Relaxed point defects in MgCdSe2 (P-4m2)

Each is one defect in a periodic cell, named by the atoms that it adds and removes. Nearby atoms may have rearranged, and its site needn't be the most stable one. Unless it was free, the lattice is the bulk crystal's, which may come from another functional.

One Se vacancy (Cd12Mg12Se23, charge +2), relaxed in r2SCAN:
47
Lattice="-4.2791 -8.5582 -6.0136 4.2791 -8.5582 6.0136 -8.5582 4.2791 6.0136" pbc="T T T"
Cd -6.938 -6.416 -2.639
Se -2.175 -12.854 -1.474
Se -6.417 -8.613 -1.42
Se -2.126 -8.637 -1.399
Se -6.423 -4.225 -1.396
Se -2.12 -4.202 -1.386
Mg -4.294 -12.792 -0.011
Mg -4.28 -8.535 0.018
Mg -4.275 -4.308 0.028
Mg 0.017 -8.561 0.068
Mg -8.554 -4.279 0.069
Mg 0.038 -4.28 0.056
Se -4.295 -10.681 1.409
Se -8.523 -6.449 1.417
Se -4.245 -6.423 1.43
Se -0.017 -6.417 1.436
Se -4.297 -2.16 1.418
Se -8.557 -2.111 1.424
Se -0.039 -10.699 1.491
Se -0.016 -2.137 1.472
Cd -6.443 -10.698 2.941
Cd -10.667 -6.433 2.938
Cd -2.227 -10.655 3.017
Cd -6.368 -6.41 2.981
Cd -2.132 -6.42 3.033
Cd -2.202 -2.186 2.995
Cd -6.39 -2.146 3.021
Cd -10.171 -2.139 3.419
Se -6.342 -12.833 4.536
Se -6.38 -8.585 4.556
Se -2.139 -8.555 4.601
Se 2.112 -8.545 4.554
Se -6.456 -4.296 4.58
Se -2.141 -4.282 4.584
Se -6.422 0.017 4.571
Mg -8.558 -8.05 5.624
Mg -8.532 3.77 5.603
Mg -0.008 -8.606 6.012
Mg -4.265 -8.514 6.023
Mg -4.294 -4.282 5.971
Mg -4.296 -0.046 6.025
Se -4.28 -6.392 7.437
Se 0.024 -6.419 7.377
Se -4.293 -2.172 7.425
Cd -6.41 -6.409 8.967
Cd -2.124 -6.442 8.954
Cd -6.414 -2.148 8.96

One Se vacancy (Cd12Mg12Se23, charge -2), loosely relaxed in r2SCAN:
47
Lattice="-4.2791 -8.5582 -6.0136 4.2791 -8.5582 6.0136 -8.5582 4.2791 6.0136" pbc="T T T"
Mg -4.476 -8.451 -5.691
Cd -5.9 -6.893 -3.736
Cd -2.068 -10.662 -2.827
Se -2.194 -8.335 -1.594
Se -6.374 -4.523 -1.623
Se -6.428 -8.539 -1.42
Se -2.138 -4.295 -1.411
Se -1.995 -12.877 -1.259
Mg -4.256 -8.551 -0.063
Mg -0.108 -8.482 -0.092
Mg -8.469 -4.32 -0.09
Mg -4.321 -4.267 -0.077
Mg -8.539 -8.57 0
Mg -0.025 -4.253 0.016
Mg -4.251 -12.872 0.057
Se -4.277 -10.684 1.442
Se -0.055 -10.608 1.4
Se -8.568 -6.436 1.444
Se -4.271 -6.405 1.423
Se -8.512 -2.225 1.399
Se -4.255 -2.139 1.429
Se 0.02 -6.399 1.462
Se 0.078 -2.186 1.542
Cd -11.196 -1.619 2.269
Cd -6.414 -10.739 3.044
Cd 2.059 -10.723 3.038
Cd -6.412 -6.419 2.991
Cd -2.145 -6.44 3.013
Cd -6.423 -2.134 2.981
Cd -2.135 -10.806 3.069
Cd 2.157 -6.393 3.069
Cd -2.12 -2.118 3.052
Se -6.384 -8.554 4.567
Se -2.124 -8.591 4.587
Se 2.128 -8.558 4.604
Se -6.428 -4.278 4.597
Se -2.127 -4.303 4.611
Se -6.428 0.001 4.603
Se -6.548 -12.78 4.76
Mg -4.26 -8.632 6.044
Mg -4.286 -4.324 6.04
Mg -0.001 -8.492 6.079
Mg -8.336 -8.661 6.302
Se -4.323 -6.462 7.475
Se -0.067 -6.389 7.543
Se -4.28 -2.163 7.458
Cd -2.203 -6.338 9.106

One Se vacancy (Cd12Mg12Se23, charge -1, atomic moments summing to 0.4 μB), loosely relaxed in r2SCAN:
47
Lattice="-4.2791 -8.5582 -6.0136 4.2791 -8.5582 6.0136 -8.5582 4.2791 6.0136" pbc="T T T"
Mg -4.373 -8.468 -5.771
Cd -5.843 -6.62 -3.527
Cd -2.695 -6.224 -3.521
Cd -2.099 -10.681 -2.907
Se -2.197 -8.385 -1.585
Se -6.38 -4.482 -1.591
Se -6.392 -8.51 -1.497
Se -2.171 -4.326 -1.481
Se -2.019 -12.86 -1.297
Mg -4.268 -8.569 -0.053
Mg -8.522 -8.539 -0.053
Mg -0.09 -8.517 -0.074
Mg -8.495 -4.3 -0.064
Mg -4.31 -4.291 -0.054
Mg -0.041 -4.274 -0.034
Mg -4.249 -12.873 0.05
Mg 0.124 -12.921 0.237
Se -4.272 -10.691 1.447
Se -0.01 -10.648 1.444
Se -8.563 -6.429 1.432
Se -4.289 -6.434 1.436
Se 0.006 -6.408 1.444
Se -8.627 -2.194 1.424
Se -4.299 -2.163 1.43
Se 0.027 -2.167 1.49
Cd -6.419 -10.715 3.028
Cd -6.431 -6.436 3.021
Cd -2.149 -6.44 3.012
Cd -6.488 -2.145 2.975
Cd -2.156 -2.141 3.036
Cd -2.133 -10.77 3.069
Cd 2.136 -10.681 3.065
Se -6.42 -8.577 4.628
Se -2.129 -8.58 4.608
Se 2.161 -8.514 4.641
Se -6.436 -4.282 4.595
Se -2.119 -4.301 4.609
Se -6.428 0 4.578
Se -6.513 -12.789 4.71
Mg -4.283 -4.29 6.027
Mg -4.265 -8.597 6.063
Mg 0.002 -8.522 6.078
Se -4.269 -2.121 7.432
Se -4.275 -6.419 7.476
Se 0.058 -6.408 7.535
Cd -6.399 -2.102 9.043
Cd -2.119 -6.36 9.066

One Mg vacancy (Cd12Mg11Se24, charge -2), relaxed in r2SCAN:
47
Lattice="-4.2791 -8.5582 -6.0136 4.2791 -8.5582 6.0136 -8.5582 4.2791 6.0136" pbc="T T T"
Cd -2.252 -10.726 -3.071
Cd -6.317 -6.408 -3.093
Cd -2.256 -6.388 -3.07
Se -2.142 -8.557 -1.457
Se -2.128 -12.838 -1.439
Se -6.426 -8.554 -1.448
Se -6.417 -4.289 -1.431
Se -2.13 -4.282 -1.431
Mg -8.619 -4.28 -0.06
Mg 0.002 -12.901 0.047
Mg -4.281 -8.559 -0.031
Mg -0.023 -8.559 -0.014
Mg -4.267 -4.259 -0.009
Mg 0.002 -4.218 0.054
Se 0.002 -15.062 1.337
Se -0.002 -2.056 1.344
Se -4.289 -10.696 1.419
Se 0.009 -10.698 1.419
Se -8.568 -6.414 1.429
Se -4.281 -6.417 1.428
Se 0.009 -6.422 1.426
Se -8.569 -2.149 1.434
Se -4.278 -2.138 1.444
Cd -2.029 -2.145 2.939
Cd -2.136 -10.712 2.993
Cd -6.443 -6.433 3.003
Cd -2.125 -6.422 3.006
Cd -6.429 -2.117 2.998
Cd -6.412 -10.812 3.07
Cd 2.123 -10.598 3.083
Cd 2.128 -6.527 3.087
Se -6.415 -8.566 4.574
Se -2.146 -8.567 4.587
Se -6.416 -4.278 4.583
Se -2.144 -4.276 4.588
Se -6.421 0.006 4.583
Se -6.503 -12.838 4.666
Se 2.221 -8.564 4.675
Mg -4.291 -8.559 6.033
Mg 0.062 -8.56 5.969
Mg -4.279 -4.281 6.043
Mg 0.021 -4.303 6.011
Mg -4.277 -0.003 6.012
Se -0.008 -6.431 7.449
Se -4.283 -6.424 7.464
Se -4.283 -2.135 7.459
Cd -2.119 -6.312 9.083

One Mg vacancy (Cd12Mg11Se24, charge -1, atomic moments summing to 0.7 μB), relaxed in r2SCAN:
47
Lattice="-4.2791 -8.5582 -6.0136 4.2791 -8.5582 6.0136 -8.5582 4.2791 6.0136" pbc="T T T"
Cd -2.217 -10.71 -3.066
Cd -6.382 -6.437 -3.064
Cd -2.187 -6.422 -3.053
Se -2.143 -12.847 -1.459
Se -6.416 -4.294 -1.451
Se -2.144 -4.272 -1.456
Se -6.433 -8.562 -1.434
Se -2.139 -8.565 -1.441
Mg -8.612 -4.287 -0.061
Mg -4.286 -8.562 -0.015
Mg -0.007 -8.562 -0.011
Mg -4.277 -4.269 -0.008
Mg 0.001 -4.23 0.004
Se 0 -15.024 1.392
Se -4.292 -10.702 1.425
Se 0.014 -10.717 1.423
Se -8.564 -6.414 1.429
Se -4.28 -6.418 1.424
Se 0.011 -6.412 1.423
Se -8.554 -2.149 1.424
Se -4.281 -2.139 1.431
Se -0.011 -2.069 1.371
Cd -2.139 -10.704 2.987
Cd -6.434 -6.426 2.999
Cd -2.13 -6.423 3
Cd -6.419 -2.122 2.999
Cd -2.074 -2.135 2.957
Cd -6.411 -10.82 3.068
Cd 2.134 -10.576 3.069
Cd 2.132 -6.54 3.069
Se -6.401 -8.571 4.564
Se -2.142 -8.565 4.58
Se -6.413 -4.277 4.582
Se -2.138 -4.275 4.574
Se -6.415 0.015 4.578
Se -6.528 -12.833 4.705
Se 2.24 -8.556 4.71
Mg -8.551 -8.604 5.992
Mg -4.282 -8.551 6.029
Mg 0.05 -8.559 5.968
Mg -4.273 -4.276 6.031
Mg 0.012 -4.293 6.009
Mg -4.284 -0.01 6.028
Se -0.024 -6.423 7.45
Se -4.28 -6.414 7.465
Se -4.28 -2.145 7.467
Cd -2.134 -6.304 9.086

One interstitial Se atom (Cd12Mg12Se25, charge -2), loosely relaxed in r2SCAN:
49
Lattice="-4.2791 -8.5582 -6.0136 4.2791 -8.5582 6.0136 -8.5582 4.2791 6.0136" pbc="T T T"
Cd -6.806 -6.372 -2.715
Se -2.116 -4.263 -1.483
Se -2.054 -12.868 -1.38
Se -2.125 -8.525 -1.435
Se -6.475 -8.606 -1.283
Se -6.581 -4.149 -1.293
Mg -4.28 -4.213 -0.102
Mg -4.222 -12.869 0.031
Mg -4.257 -8.549 0.019
Mg -0.018 -4.248 0.024
Mg -8.875 -3.987 -0.019
Mg -8.553 -8.524 0.194
Se -4.197 -6.325 1.323
Se -8.652 -6.217 1.325
Se 0.034 -10.772 1.374
Se -4.294 -10.709 1.435
Se -4.106 -2.139 1.419
Se 0.092 -2.057 1.414
Se -0.023 -6.422 1.456
Se -0.451 -14.961 1.807
Se -8.158 -2.094 1.751
Cd -6.435 -6.031 2.735
Cd -10.699 -2.124 2.844
Cd -2.104 -10.739 2.942
Cd 2.129 -6.433 3.033
Cd -1.996 -2.085 3.021
Cd -2.17 -6.456 3.052
Cd -10.64 -6.439 3.066
Cd -6.424 -10.737 3.152
Cd -6.071 -2.13 3.204
Se -6.463 -8.159 4.145
Se -6.488 -13.274 4.21
Se -2.201 -8.625 4.58
Se 2.224 -8.567 4.602
Se -2.082 -4.271 4.587
Se -6.325 -4.254 4.703
Se -6.36 -0.039 4.75
Mg -4.543 -8.835 5.893
Mg 0.022 -8.61 5.937
Mg -8.355 -12.609 6.025
Se -6.474 -10.688 5.999
Mg -8.332 -8.776 6.006
Mg -8.539 -4.297 6.012
Mg -4.189 -4.337 6.087
Se -4.396 -6.613 7.254
Se -0.079 -6.513 7.367
Se -4.273 -2.183 7.506
Cd -2.289 -6.831 8.791
Cd -6.382 -6.386 8.985

One interstitial Se atom (Cd12Mg12Se25, charge -1, atomic moments summing to 0.7 μB), loosely relaxed in r2SCAN:
49
Lattice="-4.2791 -8.5582 -6.0136 4.2791 -8.5582 6.0136 -8.5582 4.2791 6.0136" pbc="T T T"
Cd -2.162 -6.397 -3.016
Cd -6.817 -6.36 -2.6
Se -2.061 -12.862 -1.408
Se -2.107 -8.555 -1.413
Se -2.11 -4.229 -1.446
Se -6.457 -8.621 -1.283
Se -6.572 -4.123 -1.259
Mg -4.273 -4.207 -0.07
Mg -4.208 -12.852 0.019
Mg -4.241 -8.557 0.026
Mg 0.006 -4.249 0.021
Mg -8.883 -4.044 0.015
Mg -8.574 -8.543 0.143
Se -8.619 -6.267 1.344
Se -4.166 -6.339 1.319
Se 0.047 -10.756 1.387
Se -4.264 -10.71 1.435
Se 0.006 -6.421 1.436
Se -4.156 -2.129 1.437
Se 0.08 -2.076 1.425
Se -8.318 -2.082 1.676
Se -0.407 -14.942 1.877
Cd -6.38 -6.124 2.738
Cd -2.089 -10.722 2.959
Cd -2.129 -6.452 3.042
Cd -10.637 -6.432 3.049
Cd 2.145 -6.433 3.019
Cd -2.03 -2.103 3.016
Cd -6.428 -10.734 3.069
Cd -6.191 -2.126 3.13
Se -6.411 -13.196 4.214
Se -6.401 -8.259 4.197
Se -2.175 -8.605 4.59
Se 2.206 -8.576 4.576
Se -6.341 -4.272 4.635
Se -2.065 -4.277 4.582
Se -6.374 -0.008 4.674
Mg -4.49 -8.752 5.913
Mg 0.033 -8.614 5.944
Mg -8.449 -12.725 5.995
Mg -8.413 -8.692 5.992
Mg -8.514 -4.296 6.013
Mg -4.2 -4.324 6.025
Se -6.815 -10.746 6.072
Se -4.337 -6.558 7.28
Se 0.054 -6.498 7.365
Se -4.28 -2.188 7.466
Cd -2.171 -6.755 8.746
Cd -6.356 -6.4 8.972

Se in place of one Mg atom (Cd12Mg11Se25, charge +2), relaxed in r2SCAN:
48
Lattice="-4.2791 -8.5582 -6.0136 4.2791 -8.5582 6.0136 -8.5582 4.2791 6.0136" pbc="T T T"
Cd -6.517 -6.439 -2.931
Se -2.16 -12.835 -1.426
Se -6.405 -8.569 -1.412
Se -2.141 -8.565 -1.397
Se -6.451 -4.276 -1.437
Se -2.174 -4.288 -1.437
Mg -4.302 -12.81 -0.001
Mg -4.278 -8.568 0.034
Se -12.828 -4.281 0.001
Mg -4.314 -4.308 0.004
Mg -8.523 -4.283 0.074
Se -0.006 -10.708 1.446
Se -8.555 -6.436 1.428
Se -4.288 -6.428 1.433
Se -0.004 -6.407 1.437
Se -4.288 -2.15 1.405
Se -8.556 -2.12 1.415
Se -0.008 -14.969 1.476
Se -4.278 -10.709 1.458
Se -0.002 -2.146 1.459
Cd -6.443 -10.572 2.94
Cd -2.141 -10.684 3.021
Cd -6.407 -6.408 3.012
Cd -2.158 -6.422 2.992
Cd -6.418 -2.159 3
Cd -10.598 -6.395 3.064
Cd -10.594 -2.174 3.063
Cd -2.254 -2.128 3.057
Se -6.448 -12.84 4.542
Se 2.18 -8.558 4.529
Se -6.401 -8.549 4.598
Se -2.079 -8.547 4.574
Se -6.427 -4.277 4.576
Se -2.124 -4.28 4.554
Se -6.414 -0.011 4.578
Mg -8.569 -0.056 5.936
Mg -4.232 -8.555 5.98
Mg -8.554 -8.504 5.951
Mg -8.537 -4.28 6.026
Mg -4.274 -4.275 5.961
Mg -4.276 -0.001 6.003
Mg -0.017 -8.548 6.078
Se -4.272 -6.408 7.397
Se -0.001 -6.388 7.446
Se -4.275 -2.15 7.408
Cd -6.39 -6.533 8.934
Cd -6.397 -2.028 8.935
Cd -2.171 -6.532 8.951

Se in place of one Mg atom (Cd12Mg11Se25, charge -2), relaxed in r2SCAN:
48
Lattice="-4.2791 -8.5582 -6.0136 4.2791 -8.5582 6.0136 -8.5582 4.2791 6.0136" pbc="T T T"
Cd -2.229 -10.844 -3.049
Cd -6.924 -6.541 -2.778
Se -2.135 -8.622 -1.509
Se -2.051 -4.34 -1.476
Se -2.092 -12.953 -1.43
Se -6.497 -8.732 -1.401
Se -6.559 -4.225 -1.326
Mg -4.256 -4.336 -0.156
Mg -4.275 -8.596 -0.094
Mg 0.017 -4.259 0.039
Mg -8.699 -4.227 0.047
Se -4.263 -10.748 1.336
Se 0.024 -10.701 1.286
Se -4.252 -6.452 1.329
Se 0.046 -6.458 1.394
Se -8.577 -6.431 1.419
Se -4.223 -2.226 1.355
Se -8.438 -2.08 1.436
Se 0.044 -2.118 1.35
Se -0.44 -14.138 2.307
Cd -2.095 -10.808 2.892
Cd -2.108 -6.477 2.932
Cd -6.392 -6.402 2.915
Cd -2.024 -2.257 2.872
Cd -10.681 -2.231 2.874
Cd -6.365 -10.773 2.997
Cd 2.045 -10.679 3.025
Cd -6.303 -2.125 2.965
Cd 2.128 -6.625 3.089
Se -6.432 -12.859 4.542
Se -2.121 -8.633 4.477
Se -6.355 -8.529 4.463
Se -2.127 -4.352 4.543
Se -6.382 -4.279 4.523
Se 2.22 -8.67 4.648
Se -6.4 -0.026 4.579
Mg 0.046 -8.657 5.896
Mg -4.249 -8.571 5.936
Mg -8.551 -4.278 5.932
Mg -8.462 -8.768 5.998
Mg 0.037 -4.372 5.978
Mg -4.263 -4.309 5.994
Mg -4.319 -0.062 6.076
Se -7.924 -11.298 6.612
Se -4.359 -6.457 7.388
Se -0.189 -6.53 7.372
Se -4.291 -2.205 7.468
Cd -2.285 -6.415 9.039

Se in place of one Mg atom (Cd12Mg11Se25, charge +1, atomic moments summing to 0.6 μB), relaxed in r2SCAN:
48
Lattice="-4.2791 -8.5582 -6.0136 4.2791 -8.5582 6.0136 -8.5582 4.2791 6.0136" pbc="T T T"
Cd -6.524 -6.422 -2.961
Se -2.163 -12.857 -1.428
Se -6.415 -8.563 -1.429
Se -2.146 -8.56 -1.435
Se -6.415 -4.266 -1.443
Se -2.152 -4.253 -1.44
Mg -4.274 -8.564 0.005
Mg -0.004 -8.555 -0.003
Mg -8.495 -4.284 0.047
Mg -4.279 -4.294 -0.004
Se -12.382 -4.285 0.271
Se -4.292 -10.7 1.438
Se -0.02 -10.688 1.432
Se -8.561 -6.434 1.425
Se -4.289 -6.425 1.418
Se -0.013 -6.418 1.424
Se -8.575 -2.135 1.422
Se -4.301 -2.137 1.395
Se -0.019 -14.859 1.507
Se 0.008 -2.253 1.491
Cd -6.471 -10.6 2.923
Cd -2.15 -10.671 3.009
Cd 2.119 -10.671 3
Cd -6.412 -6.418 2.998
Cd -2.156 -6.423 2.989
Cd 2.122 -6.43 2.997
Cd -6.423 -2.17 2.984
Cd -2.242 -2.127 3.023
Cd -10.635 -6.435 3.057
Cd -10.654 -2.124 3.051
Se -6.328 -12.858 4.489
Se -6.425 -8.561 4.578
Se -2.138 -8.543 4.581
Se 2.143 -8.549 4.576
Se -6.433 -4.286 4.569
Se -2.142 -4.276 4.556
Se -6.409 -0.02 4.561
Mg -8.56 -0.071 5.933
Mg -4.278 -8.565 5.995
Mg -8.574 -8.49 5.956
Mg 0.003 -8.546 6.002
Mg -4.284 -4.281 5.976
Mg -0.023 -4.259 6.004
Mg -4.28 -0.004 6.003
Se -4.328 -6.418 7.404
Se -0.026 -6.4 7.43
Se -4.318 -2.148 7.411
Cd -2.202 -6.542 8.92

Se in place of one Mg atom (Cd12Mg11Se25, charge -1, atomic moments summing to 0.6 μB), loosely relaxed in r2SCAN:
48
Lattice="-4.2791 -8.5582 -6.0136 4.2791 -8.5582 6.0136 -8.5582 4.2791 6.0136" pbc="T T T"
Cd -2.253 -10.774 -3.082
Cd -6.665 -6.489 -2.805
Cd -2.039 -6.403 -2.831
Se -2.146 -12.886 -1.463
Se -2.125 -8.628 -1.451
Se -6.456 -8.681 -1.39
Se -6.463 -4.254 -1.363
Se -2.109 -4.226 -1.357
Mg -4.265 -8.574 -0.04
Mg -8.643 -4.29 0.001
Mg -4.279 -4.281 0.007
Mg 0.015 -4.239 0.1
Se 0.021 -10.748 1.321
Se -4.227 -10.723 1.361
Se 0.001 -6.458 1.41
Se -8.59 -6.444 1.414
Se -4.26 -6.443 1.4
Se -8.615 -2.147 1.435
Se -0.016 -2.085 1.371
Se -4.29 -2.167 1.458
Se -0.094 -14.435 1.983
Cd -2.08 -10.764 2.935
Cd -6.376 -10.733 2.923
Cd -6.427 -6.412 2.942
Cd -2.051 -2.247 2.943
Cd 2.096 -10.703 2.978
Cd -2.12 -6.478 2.999
Cd 2.114 -6.534 3.05
Cd -6.444 -2.151 2.988
Se -6.348 -12.876 4.425
Se -6.36 -8.563 4.48
Se -6.42 -4.297 4.55
Se -2.112 -8.636 4.554
Se 2.176 -8.636 4.58
Se -2.141 -4.348 4.592
Se -6.446 -0.035 4.585
Mg -8.513 -8.704 5.879
Se -8.276 -11.589 6.041
Mg -4.27 -8.6 5.959
Mg 0.057 -8.632 5.968
Mg -8.553 -4.305 5.995
Mg -4.289 -4.31 6.001
Mg 0.021 -4.332 5.996
Mg -4.32 -0.051 6.033
Se -4.318 -6.475 7.388
Se -0.02 -6.488 7.415
Se -4.306 -2.187 7.444
Cd -2.196 -6.494 8.97

Mg in place of one Se atom (Cd12Mg13Se23, charge +2), relaxed in r2SCAN:
48
Lattice="-4.2791 -8.5582 -6.0136 4.2791 -8.5582 6.0136 -8.5582 4.2791 6.0136" pbc="T T T"
Cd -5.706 -6.421 -3.25
Se -6.35 -8.433 -1.532
Se -6.363 -4.421 -1.507
Se -2.167 -12.872 -1.372
Se -2.147 -8.627 -1.354
Se -2.122 -4.241 -1.372
Mg -8.486 -8.512 -0.092
Mg -4.34 -8.56 0.039
Mg -8.478 -4.363 -0.03
Mg -4.321 -4.307 0.027
Mg -2.081 -14.967 0.102
Mg 0.018 -8.566 0.062
Se -0.04 -6.406 1.437
Se -8.564 -2.185 1.399
Se -4.281 -2.164 1.429
Se -4.301 -10.684 1.47
Se -8.512 -6.457 1.451
Se -4.295 -6.432 1.451
Se -0.007 -2.175 1.516
Se -0.023 -10.642 1.572
Cd -10.644 -6.33 2.932
Cd -6.438 -10.68 3.024
Cd -2.178 -6.421 3.021
Cd -6.405 -2.164 2.996
Cd -2.216 -10.767 3.103
Cd -6.391 -6.43 3.058
Cd -2.193 -2.077 3.06
Cd -10.286 -2.167 3.322
Se -2.205 -4.26 4.547
Se -6.398 -12.81 4.626
Se -2.22 -8.571 4.573
Se 2.139 -8.493 4.624
Se -6.458 -4.279 4.601
Se -6.398 -0.012 4.568
Se -6.457 -8.58 4.656
Mg -0.167 -8.618 6.04
Mg -8.543 -8.323 6.031
Mg -4.31 -4.255 5.994
Mg -8.498 0.013 6.043
Mg -8.499 4.099 6.016
Mg -4.302 -8.545 6.056
Mg -0.184 -4.213 6.054
Se 0.013 -6.417 7.426
Se -4.224 -2.093 7.386
Se -4.246 -6.382 7.458
Cd -6.385 -2.112 8.826
Cd -6.363 -6.502 8.974
Cd -2.159 -6.407 9.085

Mg in place of one Se atom (Cd12Mg13Se23, charge +4), relaxed in r2SCAN:
48
Lattice="-4.2791 -8.5582 -6.0136 4.2791 -8.5582 6.0136 -8.5582 4.2791 6.0136" pbc="T T T"
Cd -7.028 -6.591 -2.685
Se -2.218 -12.865 -1.547
Se -6.31 -4.312 -1.496
Se -2.221 -4.293 -1.537
Se -6.416 -8.682 -1.404
Se -2.097 -8.748 -1.418
Mg -4.263 -8.588 -0.028
Mg -8.6 -4.364 0.058
Mg -4.245 -4.386 0.254
Se -4.357 -10.736 1.343
Se -8.509 -6.514 1.378
Se -0.055 -6.447 1.4
Se -8.486 -2.19 1.364
Se -4.282 -2.191 1.446
Se -0.062 -2.155 1.377
Se -0.045 -10.792 1.486
Se -4.216 -6.55 1.462
Cd -10.712 -6.487 2.821
Cd -6.499 -10.754 2.888
Cd -2.442 -10.528 3.007
Cd -6.365 -6.519 2.951
Cd -6.375 -2.236 3.042
Cd -2.169 -2.228 2.999
Mg -0.005 -12.658 3.099
Cd -2.114 -6.456 3.062
Cd -10.055 -2.325 3.359
Se -6.293 -12.889 4.464
Se -6.386 -8.678 4.535
Se -6.441 -0.046 4.527
Se -2.123 -8.58 4.632
Se 2.129 -8.513 4.562
Se -6.463 -4.407 4.556
Se -2.137 -4.319 4.56
Mg -8.58 -7.939 5.359
Mg -4.287 -4.322 5.918
Mg 0.015 -8.669 6.017
Mg -4.289 -8.582 5.992
Mg -8.521 -4.255 6.022
Mg -0.019 -4.286 5.953
Mg -4.321 -0.115 5.998
Mg -8.468 -0.036 6.059
Se 0.019 -6.461 7.321
Se -4.221 -6.447 7.359
Se -4.331 -2.237 7.381
Cd -2.106 -6.51 8.923
Cd -6.227 -6.214 8.917
Cd -6.434 -2.15 8.909
Mg -4.202 -4.746 11.584

Mg in place of one Se atom (Cd12Mg13Se23, charge -2), relaxed in r2SCAN:
48
Lattice="-4.2791 -8.5582 -6.0136 4.2791 -8.5582 6.0136 -8.5582 4.2791 6.0136" pbc="T T T"
Cd -2.658 -6.367 -3.339
Cd -5.526 -6.442 -2.994
Cd -2.186 -10.638 -2.876
Se -2.096 -8.485 -1.375
Se -2.061 -4.306 -1.36
Se -2.133 -12.891 -1.336
Se -6.416 -8.549 -1.288
Se -6.375 -4.291 -1.325
Mg -4.235 -8.576 0.023
Mg -4.212 -4.218 0.015
Mg -0.005 -8.676 0.056
Mg -8.529 -8.548 0.094
Mg -8.481 -4.232 0.083
Mg 0.028 -4.145 0.073
Mg -2.151 -15.01 0.4
Se 0.038 -10.955 1.349
Se -4.29 -10.751 1.405
Se -4.279 -6.391 1.415
Se 0.024 -6.414 1.418
Se 0.078 -1.886 1.396
Se -8.587 -6.403 1.517
Se -8.573 -2.104 1.516
Se -4.285 -2.078 1.454
Cd -2.105 -10.921 2.917
Cd -2.086 -1.899 2.934
Cd -6.397 -6.372 3.014
Cd -2.137 -6.413 2.967
Cd 2.131 -6.447 3.019
Cd -6.447 -2.12 3.026
Cd 2.074 -10.778 3.056
Cd -6.381 -10.703 3.061
Se -2.229 -8.662 4.377
Se -2.263 -4.172 4.397
Se -6.297 -12.869 4.58
Se -6.338 -8.523 4.552
Se -6.421 -4.263 4.632
Se 2.158 -8.562 4.66
Se -6.38 0.007 4.654
Mg -0.171 -8.676 5.844
Mg -0.188 -4.2 5.849
Mg -4.229 -8.601 6.019
Mg -4.267 -4.293 6.024
Mg -8.226 -12.245 6.229
Mg -8.214 -9.187 6.24
Se -0.339 -6.439 7.089
Se -4.304 -6.432 7.465
Se -4.265 -2.173 7.493
Cd -2.155 -6.447 9.059

Mg in place of one Se atom (Cd12Mg13Se23, charge -4), relaxed in r2SCAN:
48
Lattice="-4.2791 -8.5582 -6.0136 4.2791 -8.5582 6.0136 -8.5582 4.2791 6.0136" pbc="T T T"
Cd -2.188 -10.587 -2.823
Cd -5.282 -6.416 -2.678
Se -2.212 -8.358 -1.465
Se -2.174 -4.496 -1.483
Se -2.04 -12.846 -1.306
Se -6.459 -8.61 -1.201
Se -6.444 -4.216 -1.203
Mg -0.118 -8.455 -0.072
Mg -0.099 -4.373 -0.066
Mg -4.271 -12.85 0.028
Mg -4.221 -8.601 0.047
Mg -4.185 -4.194 -0.002
Mg -8.654 -4.157 0.066
Mg -12.493 -4.483 0.185
Mg -1.491 -15.025 0.54
Se -8.653 -6.358 1.448
Se -4.217 -6.369 1.419
Se -4.272 -10.737 1.505
Se -0.019 -10.456 1.478
Se 0.019 -6.418 1.509
Se 0.02 -2.387 1.504
Se -8.868 -2.07 1.509
Se -4.232 -2.104 1.499
Cd -6.576 -2.098 2.847
Cd -6.417 -6.274 2.874
Cd 2.099 -10.859 3.115
Cd -2.104 -10.805 3.082
Cd -6.464 -10.7 3.079
Cd 2.14 -6.454 3.099
Cd -2.138 -6.423 3.068
Cd -2.083 -2.028 3.082
Se -6.319 -12.991 4.397
Se -6.347 -8.407 4.416
Se -2.149 -8.58 4.627
Se -2.158 -4.264 4.637
Se -6.467 -4.209 4.561
Se -6.451 -0.029 4.589
Se 2.274 -8.607 4.685
Mg -4.34 -8.591 6.03
Mg 0.034 -8.601 5.988
Mg -4.343 -4.293 6.017
Mg -4.359 0.022 6.083
Mg -8.274 -8.38 6.203
Se 0.227 -6.47 7.38
Se -4.33 -6.429 7.43
Cd -7.488 -10.701 7.461
Se -4.324 -2.162 7.476
Cd -2.036 -6.568 8.83

Mg in place of one Se atom (Cd12Mg13Se23, charge +3, atomic moments summing to 0.3 μB), relaxed in r2SCAN:
48
Lattice="-4.2791 -8.5582 -6.0136 4.2791 -8.5582 6.0136 -8.5582 4.2791 6.0136" pbc="T T T"
Cd -6.685 -6.547 -2.857
Se -2.195 -12.875 -1.547
Se -6.305 -4.266 -1.471
Se -2.227 -4.248 -1.483
Se -2.138 -8.694 -1.448
Se -6.404 -8.641 -1.421
Mg -4.269 -8.579 -0.015
Mg -8.56 -4.342 0.019
Mg -4.26 -4.3 0.214
Se -4.304 -10.729 1.366
Se -8.518 -6.481 1.378
Se -4.236 -6.49 1.436
Se -0.049 -6.492 1.396
Se -8.556 -2.191 1.398
Se -0.056 -2.2 1.397
Se -0.022 -10.846 1.507
Se -4.316 -2.141 1.489
Mg 0.011 -13.034 2.918
Cd -6.462 -10.75 2.893
Cd -10.697 -6.467 2.857
Cd -2.336 -10.559 3.019
Cd -6.381 -6.482 2.954
Cd -2.129 -6.44 3.036
Cd -2.172 -2.207 3.011
Cd -10.47 -2.276 3.134
Cd -6.45 -2.217 3.063
Se -6.323 -12.869 4.497
Se -6.356 -8.652 4.519
Se -2.124 -8.557 4.628
Se 2.137 -8.507 4.565
Se -6.45 -4.39 4.578
Se -2.129 -4.314 4.571
Se -6.453 -0.031 4.552
Mg -8.56 -8.176 5.522
Mg -8.498 3.84 5.649
Mg -4.278 -4.321 5.948
Mg -4.275 -8.587 6.019
Mg 0.016 -8.632 6.022
Mg -8.559 -4.307 5.989
Mg 0.003 -4.29 5.965
Mg -8.53 -0.078 6.027
Mg -4.31 -0.063 5.973
Se -4.224 -6.443 7.399
Se 0.053 -6.443 7.367
Se -4.299 -2.197 7.371
Cd -6.421 -2.157 8.891
Cd -2.081 -6.492 8.956
Cd -6.266 -6.278 8.966
